Relaxed structures: Ca2VIr3

Films of Ca2VIr3 with (10-10) faces were cut to different thicknesses. Each has the bulk's composition, and bare surfaces. Indices refer to the conventional cell of the ordered crystal (P63/mmc). The in-plane lattice was held at the bulk's, and all atoms relaxed.

The (10-10) surface of Ca2VIr3 (P63/mmc), 4.7 Å film, relaxed in r2SCAN:
12
Lattice="5.5349 0 0 0 7.9177 0 0 0 16.2263" pbc="T T F"
Ca 0 0.283 6.226
Ca 0 3.675 6.226
Ir 2.767 1.979 6.439
Ir 1.24 5.938 7.681
Ir 4.295 5.938 7.681
V 2.767 0 8.113
V 2.767 3.959 8.113
Ir 1.24 1.979 8.545
Ir 4.295 1.979 8.545
Ir 2.767 5.938 9.787
Ca 0 4.242 10
Ca 0 7.634 10

The (10-10) surface of Ca2VIr3 (P63/mmc), 4.7 Å film, relaxed in PBEsol:
12
Lattice="5.4846 0 0 0 7.9087 0 0 0 16.2263" pbc="T T F"
Ca 0 0.297 6.257
Ca 0 3.657 6.257
Ir 2.742 1.977 6.455
Ir 1.235 5.932 7.671
Ir 4.25 5.932 7.671
V 2.742 0 8.113
V 2.742 3.954 8.113
Ir 1.235 1.977 8.556
Ir 4.25 1.977 8.556
Ir 2.742 5.932 9.771
Ca 0 4.252 9.969
Ca 0 7.612 9.969

The (10-10) surface of Ca2VIr3 (P63/mmc), 9.5 Å film, relaxed in r2SCAN:
24
Lattice="5.5349 0 0 0 7.9177 0 0 0 20.9758" pbc="T T F"
Ca 0 0.344 6.302
Ca 0 3.615 6.302
Ir 2.767 1.979 6.508
Ir 1.318 5.938 7.483
Ir 4.217 5.938 7.483
V 2.767 0.021 8.033
V 2.767 3.938 8.033
Ir 1.339 1.979 8.839
Ir 4.196 1.979 8.839
Ca 0 4.494 9.744
Ca 0 7.382 9.744
Ir 2.767 5.938 9.804
Ca 2.767 0.535 11.232
Ir 0 1.979 11.172
Ca 2.767 3.423 11.232
Ir 1.429 5.938 12.137
Ir 4.106 5.938 12.137
V 0 3.98 12.943
V 0 7.897 12.943
Ir 1.45 1.979 13.493
Ir 4.085 1.979 13.493
Ir 0 5.938 14.468
Ca 2.767 4.303 14.673
Ca 2.767 7.574 14.673

The (10-10) surface of Ca2VIr3 (P63/mmc), 9.5 Å film, relaxed in PBEsol:
24
Lattice="5.4846 0 0 0 7.9087 0 0 0 20.9758" pbc="T T F"
Ca 0 0.356 6.356
Ca 0 3.598 6.356
Ir 2.742 1.977 6.546
Ir 1.305 5.932 7.501
Ir 4.179 5.932 7.501
V 2.742 0.015 8.058
V 2.742 3.939 8.058
Ir 1.328 1.977 8.858
Ir 4.157 1.977 8.858
Ca 0 4.49 9.749
Ca 0 7.373 9.749
Ir 2.742 5.932 9.808
Ca 2.742 0.536 11.227
Ir 0 1.977 11.168
Ca 2.742 3.418 11.227
Ir 1.414 5.932 12.118
Ir 4.07 5.932 12.118
V 0 3.97 12.918
V 0 7.894 12.918
Ir 1.437 1.977 13.475
Ir 4.048 1.977 13.475
Ir 0 5.932 14.43
Ca 2.742 4.31 14.62
Ca 2.742 7.553 14.62

The (10-10) surface of Ca2VIr3 (P63/mmc), 14.2 Å film, relaxed in r2SCAN:
36
Lattice="5.5349 0 0 0 7.9177 0 0 0 25.7252" pbc="T T F"
Ca 0 0.345 6.261
Ca 0 3.614 6.261
Ir 2.767 1.979 6.496
Ir 1.317 5.938 7.451
Ir 4.218 5.938 7.451
V 2.767 0.027 8.014
V 2.767 3.932 8.014
Ir 1.335 1.979 8.833
Ir 4.2 1.979 8.833
Ca 0 4.48 9.697
Ca 0 7.396 9.697
Ir 2.767 5.938 9.775
Ir 0 1.979 11.2
Ca 2.767 0.554 11.257
Ca 2.767 3.405 11.257
Ir 1.388 5.938 12.054
Ir 4.147 5.938 12.054
V 0 0 12.863
V 0 3.959 12.863
Ir 1.388 1.979 13.671
Ir 4.147 1.979 13.671
Ca 2.767 4.513 14.468
Ir 0 5.938 14.525
Ca 2.767 7.364 14.468
Ca 0 0.521 16.028
Ir 2.767 1.979 15.951
Ca 0 3.438 16.028
Ir 1.335 5.938 16.892
Ir 4.2 5.938 16.892
V 2.767 3.986 17.712
V 2.767 7.89 17.712
Ir 1.317 1.979 18.275
Ir 4.218 1.979 18.275
Ir 2.767 5.938 19.229
Ca 0 4.304 19.464
Ca 0 7.572 19.464

The (10-10) surface of Ca2VIr3 (P63/mmc), 14.2 Å film, relaxed in PBEsol:
36
Lattice="5.4846 0 0 0 7.9087 0 0 0 25.7252" pbc="T T F"
Ca 0 0.358 6.337
Ca 0 3.596 6.337
Ir 2.742 1.977 6.557
Ir 1.304 5.932 7.489
Ir 4.18 5.932 7.489
V 2.742 0.02 8.059
V 2.742 3.935 8.059
Ir 1.324 1.977 8.873
Ir 4.161 1.977 8.873
Ca 0 4.478 9.726
Ca 0 7.385 9.726
Ir 2.742 5.932 9.797
Ir 0 1.977 11.214
Ca 2.742 0.554 11.271
Ca 2.742 3.401 11.271
Ir 1.378 5.932 12.062
Ir 4.107 5.932 12.062
V 0 0 12.863
V 0 3.954 12.863
Ir 1.378 1.977 13.663
Ir 4.107 1.977 13.663
Ca 2.742 4.508 14.454
Ir 0 5.932 14.511
Ca 2.742 7.355 14.454
Ir 2.742 1.977 15.929
Ca 0 0.524 15.999
Ca 0 3.431 15.999
Ir 1.324 5.932 16.852
Ir 4.161 5.932 16.852
V 2.742 3.974 17.666
V 2.742 7.889 17.666
Ir 1.304 1.977 18.237
Ir 4.18 1.977 18.237
Ir 2.742 5.932 19.168
Ca 0 4.312 19.388
Ca 0 7.551 19.388
